Relaxed structures from a DFT study of randomly placed Ti vacancies in TiSi2 (Cmcm); 6.1 per 100 lattice sites, or 18% of the Ti sites

They can include metastable forms, forms that only their symmetry keeps from distorting, and reference structures, such as a clean host or a free molecule. Many lattices were held, and may come from another functional. Learned potentials proposed many of the starting structures, and made any amorphous part.

A periodic cell (132 Si and 54 Ti atoms), relaxed in PBEsol with the lattice free:
186
Lattice="1.7555 -6.5708 -10.6215 13.9955 -0.0009 3.5332 -0.0036 -13.1476 7.0842" pbc="T T T"
Ti 1.771 -7.905 -9.702
Si 1.769 -9.862 -7.966
Si 10.491 -7.378 -7.975
Ti 1.758 -5.245 -7.962
Si 3.686 -7.524 -7.862
Si 6.875 -7.459 -7.934
Ti 8.719 -7.95 -6.263
Si 5.264 -12.275 -6.207
Si 3.514 -9.951 -6.156
Si 6.977 -9.982 -6.248
Si 10.496 -9.888 -6.221
Ti 1.788 -7.914 -6.179
Ti 12.24 -7.893 -6.191
Si 3.544 -5.874 -6.173
Si 6.964 -5.928 -6.168
Si 10.487 -5.832 -6.161
Si 14 -5.824 -6.217
Si 1.959 -12.251 -6.113
Si 1.889 -13.917 -4.458
Si 8.874 -13.926 -4.529
Si 5.221 -9.715 -4.452
Si 6.698 -7.642 -4.478
Si 3.502 -16.326 -4.412
Si 5.136 -13.879 -4.442
Ti 6.968 -11.768 -4.36
Ti 10.476 -11.808 -4.44
Ti 14.028 -11.838 -4.425
Si 1.761 -9.911 -4.441
Si 12.254 -9.872 -4.447
Si 8.728 -9.755 -4.404
Si 3.784 -7.524 -4.422
Si 10.312 -7.498 -4.358
Si 14 -7.369 -4.413
Ti 1.739 -5.199 -4.426
Ti 5.271 -5.222 -4.433
Ti 8.733 -5.229 -4.437
Ti 12.251 -5.238 -4.418
Si 3.499 -3.256 -4.438
Si 8.741 -16.434 -2.651
Ti 6.997 -14.439 -2.703
Si 12.243 -12.367 -2.698
Si 5.027 -12.257 -2.658
Si 2.058 -12.179 -2.732
Si 3.522 -10.039 -2.668
Si 14.003 -9.876 -2.659
Si 10.472 -9.824 -2.672
Si 6.986 -9.67 -2.657
Ti 1.766 -7.976 -2.655
Ti 12.223 -7.903 -2.666
Si 7.006 -6.048 -2.7
Si 3.526 -5.892 -2.703
Si 14.005 -5.756 -2.654
Si 5.257 -3.296 -2.669
Si 1.744 -3.22 -2.665
Si 3.52 -19.034 -2.63
Si 1.76 -16.415 -2.624
Si 5.26 -16.424 -2.643
Si 12.244 -16.427 -2.634
Ti 3.517 -14.452 -2.595
Ti 10.479 -14.459 -2.609
Ti 13.974 -14.438 -2.644
Si 8.736 -12.418 -2.647
Si 10.461 -5.902 -2.631
Si 8.744 -3.311 -2.644
Si 1.637 -0.899 -0.959
Ti 5.26 -18.358 -0.869
Ti 8.732 -18.366 -0.854
Ti 12.238 -18.383 -0.872
Si 3.499 -16.415 -0.855
Si 10.493 -16.419 -0.862
Si 13.992 -16.39 -0.875
Si 6.997 -16.313 -0.853
Si 1.766 -13.725 -0.907
Ti 10.494 -11.785 -0.885
Ti 14.025 -11.835 -0.925
Ti 7.013 -11.74 -0.92
Si 1.762 -10.088 -0.865
Si 5.209 -9.788 -0.914
Si 12.257 -9.848 -0.908
Si 8.747 -9.694 -0.885
Si 10.198 -7.561 -0.892
Si 7.183 -7.539 -0.867
Si 3.632 -7.447 -0.947
Si 14.004 -7.401 -0.894
Ti 5.271 -5.284 -0.941
Ti 8.734 -5.292 -0.891
Ti 1.759 -5.247 -0.902
Ti 12.274 -5.207 -0.885
Si 3.519 -3.312 -0.931
Si 6.993 -3.32 -0.904
Si 10.497 -3.291 -0.888
Si 13.999 -3.155 -0.868
Si 8.595 -14.015 -0.806
Si 5.328 -13.852 -0.838
Si 12.231 -13.845 -0.839
Si 1.756 -12.163 0.833
Si 5.141 -12.16 0.812
Ti 1.765 -7.93 0.84
Ti 3.507 -1.376 0.845
Si 1.753 -16.403 0.871
Si 8.72 -16.378 0.891
Si 12.239 -16.424 0.897
Si 5.28 -16.308 0.891
Ti 10.474 -14.466 0.892
Ti 3.484 -14.4 0.89
Ti 14.011 -14.43 0.879
Si 8.71 -12.373 0.879
Si 3.512 -9.969 0.876
Si 13.987 -9.973 0.894
Si 6.995 -9.795 0.899
Si 10.473 -9.811 0.877
Ti 5.248 -7.896 0.916
Ti 12.23 -7.924 0.874
Si 10.474 -5.954 0.867
Si 6.961 -5.891 0.91
Si 3.622 -5.788 0.93
Si 14.011 -5.799 0.87
Si 5.254 -3.447 0.874
Si 1.753 -3.329 0.872
Si 8.758 -3.323 0.876
Si 12.266 -3.232 0.87
Ti 6.984 -1.362 0.893
Ti 10.503 -1.319 0.882
Si 12.387 -12.186 0.958
Si 5.373 -13.883 2.542
Si 13.999 -16.405 2.648
Si 8.619 -14.023 2.582
Si 12.258 -13.832 2.639
Ti 10.476 -11.772 2.64
Si 8.739 -9.664 2.644
Si 10.198 -7.552 2.642
Si 13.992 -7.391 2.632
Ti 8.776 -5.267 2.633
Ti 1.757 -5.238 2.605
Ti 12.266 -5.218 2.627
Si 6.968 -3.42 2.638
Si 10.498 -3.295 2.645
Si 14.005 -3.207 2.624
Si 12.368 -0.88 2.585
Si 7.005 -16.361 2.651
Si 10.499 -16.428 2.67
Si 1.676 -13.909 2.679
Ti 3.469 -11.771 2.722
Ti 7.01 -11.758 2.659
Si 12.266 -9.907 2.655
Si 5.228 -9.811 2.685
Si 1.762 -9.702 2.706
Si 7.2 -7.467 2.691
Si 3.422 -7.393 2.726
Si 3.532 -3.3 2.654
Si 6.854 -5.703 4.322
Si 12.241 -16.422 4.412
Ti 3.514 -14.453 4.411
Ti 6.997 -14.464 4.443
Ti 10.488 -14.448 4.416
Ti 14.004 -14.418 4.397
Si 8.753 -12.396 4.397
Si 5.25 -12.328 4.418
Si 12.34 -12.246 4.387
Si 13.994 -9.947 4.403
Si 7.014 -9.758 4.429
Si 10.475 -9.809 4.42
Ti 12.238 -7.909 4.405
Si 10.47 -5.901 4.386
Si 14 -5.831 4.418
Si 12.251 -3.319 4.43
Si 1.716 -12.389 4.466
Si 3.468 -9.746 4.453
Ti 5.243 -7.867 4.467
Si 10.372 -7.459 6.135
Si 5.247 -13.931 6.19
Si 8.745 -13.936 6.207
Si 12.325 -13.939 6.219
Ti 3.49 -11.789 6.209
Ti 7.01 -11.787 6.186
Ti 10.483 -11.782 6.186
Ti 14.008 -11.773 6.231
Si 5.241 -9.837 6.206
Si 12.242 -9.818 6.217
Si 8.743 -9.74 6.173
Si 14.123 -7.387 6.297
Si 5.249 -12.374 7.991
Si 12.267 -12.367 7.979
Si 8.737 -12.324 7.975
Si 14.009 -9.753 7.977
Ti 14.003 -11.781 9.754

A periodic cell (132 Si and 54 Ti atoms), relaxed in PBEsol with the lattice free:
186
Lattice="-8.7211 6.5714 7.0887 3.4936 13.1382 -3.5332 -10.4851 -0.0109 -10.6471" pbc="T T T"
Ti -8.72 7.889 -11.543
Si -7.012 10.013 -11.547
Si -5.596 12.249 -11.535
Si -8.345 12.284 -11.494
Si -10.475 3.17 -9.753
Si -10.431 7.301 -9.768
Si -8.709 9.902 -9.759
Ti -10.42 11.84 -9.774
Ti -3.586 11.812 -9.798
Si -5.106 14.036 -9.789
Ti -8.732 5.174 -9.731
Si -6.911 7.412 -9.691
Si -5.298 9.851 -9.722
Si -8.681 13.934 -9.748
Si -10.468 16.237 -9.693
Si -8.588 12.278 -8.05
Si -5.371 12.361 -8.072
Si -8.75 2.96 -7.984
Si -12.186 3.169 -7.983
Si -10.46 5.726 -7.975
Si -6.964 5.796 -7.958
Ti -12.213 7.871 -7.99
Ti -8.715 7.919 -7.971
Si -13.958 9.862 -7.993
Si -10.464 9.882 -7.981
Si -6.969 9.931 -7.993
Si -12.196 12.502 -7.999
Si -12.209 16.247 -7.958
Si -3.537 9.937 -7.95
Si -1.945 12.227 -7.888
Ti -6.953 14.457 -7.89
Si -8.753 16.315 -7.94
Si -6.78 7.541 -6.335
Si -5.092 13.899 -6.25
Si -15.615 14.015 -6.277
Si -8.881 13.963 -6.305
Si -1.902 13.968 -6.286
Si -12.268 14.15 -6.327
Si -14.012 16.413 -6.252
Si -6.98 3.047 -6.217
Si -10.47 3.136 -6.195
Ti -8.715 5.121 -6.233
Ti -15.745 5.153 -6.173
Ti -12.226 5.151 -6.204
Ti -5.249 5.187 -6.182
Si -13.967 7.307 -6.234
Si -10.465 7.308 -6.197
Si -5.217 9.831 -6.214
Si -1.774 9.818 -6.157
Si -15.72 9.852 -6.229
Si -12.223 9.86 -6.224
Si -8.728 9.864 -6.194
Ti -13.966 11.836 -6.22
Ti -10.485 11.836 -6.209
Ti -6.975 11.806 -6.172
Ti -0.004 11.786 -6.176
Si -10.495 16.355 -6.18
Si -6.968 16.405 -6.184
Ti -12.266 18.362 -6.219
Si -3.446 7.344 -6.132
Si -6.979 5.863 -4.499
Ti -15.729 7.88 -4.476
Ti -8.719 7.889 -4.452
Si -17.452 9.872 -4.469
Si -13.978 9.876 -4.462
Si -5.084 12.261 -4.515
Si -1.789 12.398 -4.464
Ti -6.971 14.434 -4.456
Si -8.691 3.204 -4.43
Si -5.266 3.21 -4.437
Si -10.469 5.659 -4.443
Si -3.345 5.704 -4.36
Si -13.988 5.795 -4.405
Ti -12.239 7.878 -4.438
Ti -5.211 7.926 -4.402
Si -0.009 9.832 -4.408
Si -10.487 9.879 -4.442
Si -6.972 9.882 -4.418
Si -3.452 9.911 -4.428
Si -15.741 12.412 -4.446
Si -8.733 12.397 -4.446
Si -12.243 12.515 -4.436
Ti -14.006 14.521 -4.43
Ti -10.512 14.475 -4.395
Ti -3.481 14.466 -4.41
Si -8.742 16.434 -4.405
Si -12.262 16.467 -4.427
Si -17.615 5.768 -4.342
Si 1.91 12.227 -4.312
Si -3.297 7.449 -2.754
Si -6.969 3.207 -2.686
Si -3.474 3.319 -2.664
Ti -12.243 5.2 -2.659
Ti -8.703 5.222 -2.676
Ti -5.239 5.234 -2.693
Si -10.485 7.321 -2.686
Si -6.97 7.36 -2.655
Si -0.107 7.426 -2.71
Si -12.232 9.843 -2.665
Si -8.73 9.855 -2.671
Si 1.77 9.913 -2.659
Ti -13.987 11.791 -2.685
Ti -10.484 11.817 -2.654
Ti -6.977 11.825 -2.652
Si -8.731 13.952 -2.656
Si -10.498 16.44 -2.663
Si -17.531 7.429 -2.558
Si -14.135 7.472 -2.595
Si -15.731 9.731 -2.646
Si -1.716 9.815 -2.639
Si -5.227 9.862 -2.634
Ti -3.461 11.812 -2.637
Ti 0.043 11.842 -2.627
Si -5.16 13.941 -2.631
Si 1.933 13.91 -2.585
Si -1.807 13.988 -2.603
Si -3.468 16.317 -2.614
Si -6.988 16.389 -2.646
Ti -8.77 18.391 -2.648
Si -12.414 14.113 -2.537
Si -3.348 5.739 -1.012
Si -0.081 5.739 -0.975
Ti -3.479 1.317 -0.886
Si -8.724 3.279 -0.897
Si -5.225 3.298 -0.903
Si -1.752 3.36 -0.91
Si -10.481 5.744 -0.889
Si -6.966 5.736 -0.893
Si -14.053 5.883 -0.88
Ti -12.247 7.862 -0.905
Ti -8.73 7.888 -0.894
Ti -5.211 7.88 -0.9
Si -14.002 9.783 -0.9
Si -10.495 9.848 -0.902
Si -6.977 9.881 -0.885
Si -3.47 9.871 -0.868
Si 0.029 9.884 -0.877
Si -12.289 12.419 -0.896
Si -8.728 12.408 -0.861
Ti 0.033 14.434 -0.893
Ti -10.495 14.498 -0.885
Ti -6.976 14.451 -0.859
Si -5.216 16.337 -0.881
Si -8.739 16.439 -0.875
Si -1.727 16.355 -0.875
Ti -1.72 7.908 -0.84
Si -1.73 12.446 -0.849
Si -5.199 12.453 -0.834
Ti -10.481 11.788 0.84
Si -3.464 3.238 0.897
Ti -8.722 5.212 0.888
Ti -5.222 5.211 0.871
Ti -1.715 5.21 0.898
Si -3.481 7.263 0.883
Si -10.503 7.356 0.885
Si -6.973 7.359 0.876
Si -12.226 9.799 0.869
Si -8.733 9.85 0.89
Si -5.234 9.861 0.886
Si -1.708 9.876 0.9
Ti -7.002 11.822 0.908
Ti -3.467 11.831 0.903
Si -4.954 14.124 0.89
Si -1.905 14.099 0.886
Si -3.46 16.201 0.879
Si -6.99 16.393 0.888
Ti -5.211 18.324 0.859
Si -14.275 7.42 0.961
Si -8.856 13.999 0.999
Si -10.487 5.719 2.643
Si -6.955 5.752 2.645
Si -5.197 12.48 2.62
Si -3.499 5.657 2.678
Ti -12.237 7.873 2.665
Ti -8.74 7.897 2.667
Ti -5.22 7.889 2.655
Si -10.492 9.917 2.666
Si -6.978 9.869 2.655
Si -8.881 12.327 2.727
Ti -6.962 14.486 2.66
Si -5.211 16.446 2.667
Si -6.973 7.313 4.43
Si -8.751 9.935 4.417
Ti -6.972 11.829 4.395
Si -10.488 7.254 4.451
Ti -8.731 7.93 6.137

A periodic cell (132 Si and 54 Ti atoms), relaxed in PBEsol with the lattice free:
186
Lattice="10.5161 -0.0064 7.1049 -3.4888 -13.1128 3.54 8.7419 -6.5613 -10.6191" pbc="T T T"
Si 7.139 -7.533 -8.051
Ti 7.02 -11.789 -7.967
Si 8.786 -9.849 -7.991
Si 10.395 -7.47 -8.038
Si 6.99 -18.938 -6.187
Si 5.258 -16.402 -6.191
Ti 7.015 -14.433 -6.225
Si 5.184 -12.277 -6.2
Si 8.896 -12.24 -6.233
Si 10.525 -10.02 -6.209
Si 7.018 -9.883 -6.191
Ti 5.27 -7.908 -6.216
Ti 8.773 -7.947 -6.202
Ti 12.239 -7.937 -6.202
Si 7.002 -5.887 -6.207
Si 10.518 -5.896 -6.201
Si 12.363 -13.886 -4.48
Si 3.511 -7.313 -4.465
Ti 5.269 -18.338 -4.394
Ti 8.77 -18.33 -4.429
Si 3.496 -16.384 -4.416
Si 10.52 -16.351 -4.401
Si 7.013 -16.299 -4.4
Si 5.387 -13.958 -4.359
Si 8.668 -13.947 -4.38
Ti 3.504 -11.778 -4.39
Ti 7.036 -11.797 -4.41
Ti 10.516 -11.813 -4.35
Ti 14.024 -11.835 -4.399
Si 5.26 -9.825 -4.403
Si 8.77 -9.764 -4.366
Si 12.267 -9.839 -4.398
Si 7.139 -7.461 -4.352
Si 13.994 -7.322 -4.388
Ti 5.249 -5.232 -4.438
Ti 8.786 -5.222 -4.434
Ti 12.221 -5.2 -4.427
Si 10.389 -7.43 -4.315
Si 1.769 -16.398 -2.656
Si 8.755 -16.337 -2.662
Si 3.504 -9.813 -2.657
Si 3.504 -5.741 -2.671
Si 5.255 -3.278 -2.658
Si 10.503 -18.854 -2.638
Si 12.25 -16.384 -2.606
Si 5.289 -16.32 -2.648
Ti 3.509 -14.411 -2.646
Ti 10.505 -14.418 -2.623
Ti 14.015 -14.418 -2.601
Si 8.717 -12.452 -2.577
Si 5.313 -12.387 -2.616
Si 12.341 -12.267 -2.578
Si 15.697 -12.301 -2.596
Si 14.013 -9.953 -2.6
Si 7.028 -9.782 -2.637
Si 10.501 -9.796 -2.627
Si 17.534 -9.821 -2.645
Ti 5.268 -7.861 -2.646
Ti 12.268 -7.913 -2.622
Ti 15.748 -7.928 -2.62
Si 17.527 -5.868 -2.608
Si 7.049 -5.843 -2.65
Si 10.571 -5.815 -2.561
Si 13.847 -5.636 -2.558
Si 3.511 -16.382 -0.889
Si 10.506 -16.374 -0.871
Si 7.018 -16.203 -0.884
Si 1.745 -13.839 -0.871
Ti 3.5 -11.77 -0.905
Ti 7.018 -11.753 -0.852
Ti 10.493 -11.746 -0.853
Si 15.751 -9.931 -0.857
Si 1.761 -9.797 -0.892
Si 5.236 -9.808 -0.89
Si 8.775 -9.642 -0.87
Si 7.274 -7.459 -0.859
Si 10.258 -7.52 -0.873
Si 3.504 -7.26 -0.858
Si 13.983 -7.278 -0.865
Ti 1.732 -5.216 -0.927
Ti 5.25 -5.244 -0.903
Ti 8.729 -5.238 -0.874
Ti 15.757 -5.241 -0.863
Si 3.501 -3.281 -0.898
Si 6.996 -3.279 -0.9
Si 10.51 -3.305 -0.901
Ti 12.248 -18.362 -0.834
Si 14.01 -16.391 -0.835
Si 8.46 -14.103 -0.842
Si 5.513 -13.957 -0.823
Si 15.734 -13.857 -0.84
Si 12.253 -13.835 -0.824
Si 12.285 -9.901 -0.846
Si 1.616 -0.928 -0.8
Ti 5.247 -7.877 0.849
Si 10.565 -5.836 0.822
Si 13.898 -5.668 0.845
Si 12.254 -16.395 0.918
Si 5.285 -16.324 0.881
Ti 10.466 -14.462 0.917
Ti 0.001 -14.422 0.901
Ti 3.524 -14.407 0.863
Ti 14.019 -14.422 0.939
Si 8.721 -12.415 0.877
Si 12.365 -12.175 0.851
Si 3.519 -9.924 0.906
Si 14.017 -9.927 0.898
Si 0.009 -9.836 0.91
Si 10.483 -9.763 0.904
Si 7.024 -9.75 0.883
Ti 1.782 -7.862 0.894
Ti 12.261 -7.89 0.902
Si 6.921 -5.853 0.943
Si 0.108 -5.758 0.902
Si 5.261 -3.398 0.881
Si 12.249 -3.405 0.878
Si 1.732 -3.347 0.891
Si 8.752 -3.322 0.896
Ti 3.499 -1.399 0.912
Si 8.743 -16.473 0.951
Si 5.194 -12.252 0.961
Si 1.872 -12.224 0.954
Si 3.465 -5.63 1.018
Si 5.399 -13.981 2.58
Si 8.622 -13.977 2.614
Si 10.235 -7.47 2.612
Ti 8.764 -5.285 2.645
Si 6.972 -3.402 2.649
Si 5.248 -0.733 2.632
Si 10.501 -16.45 2.686
Si 1.791 -13.865 2.674
Si 12.239 -13.843 2.653
Ti 0.026 -11.797 2.674
Ti 7.04 -11.681 2.703
Ti 10.492 -11.746 2.655
Si 1.792 -9.88 2.66
Si -1.73 -9.844 2.67
Si 5.238 -9.773 2.684
Si 12.263 -9.806 2.687
Si 8.746 -9.606 2.659
Si 7.138 -7.546 2.683
Si 0.068 -7.308 2.666
Si 3.649 -7.335 2.72
Ti 12.254 -5.243 2.692
Si 3.52 -3.505 2.655
Si 10.502 -3.31 2.667
Si 14.007 -3.264 2.674
Si 5.154 -12.28 4.318
Si 3.542 -5.64 4.345
Ti 3.522 -14.46 4.431
Ti 10.494 -14.448 4.423
Si 8.759 -12.344 4.426
Si 12.238 -12.27 4.444
Si 1.919 -12.187 4.352
Si 0.017 -9.831 4.422
Si 3.556 -9.811 4.421
Si 10.484 -9.758 4.443
Ti 1.768 -7.862 4.434
Ti 12.26 -7.86 4.431
Si 10.452 -5.889 4.412
Si 6.911 -5.775 4.357
Si 5.259 -3.394 4.42
Si 8.752 -3.325 4.419
Si 12.253 -3.292 4.427
Ti 6.999 -1.35 4.408
Ti 10.492 -1.332 4.407
Ti 7.022 -14.481 4.457
Si 7.011 -9.539 4.484
Si 7.049 -7.406 6.126
Si 8.77 -13.918 6.211
Si 5.261 -13.849 6.171
Ti 10.506 -11.762 6.221
Ti 3.536 -11.74 6.219
Ti 7.003 -11.736 6.184
Si 5.27 -9.708 6.227
Si 8.77 -9.718 6.212
Si 10.392 -7.436 6.175
Ti 8.756 -5.276 6.216
Si 7.01 -3.292 6.206
Si 10.5 -3.211 6.217
Si 8.844 -0.9 6.262
Si 5.259 -12.35 8.013
Si 8.771 -12.367 8.015
Si 7.026 -9.838 8.011
Ti 8.775 -7.881 8.052
Ti 7.02 -11.811 9.766
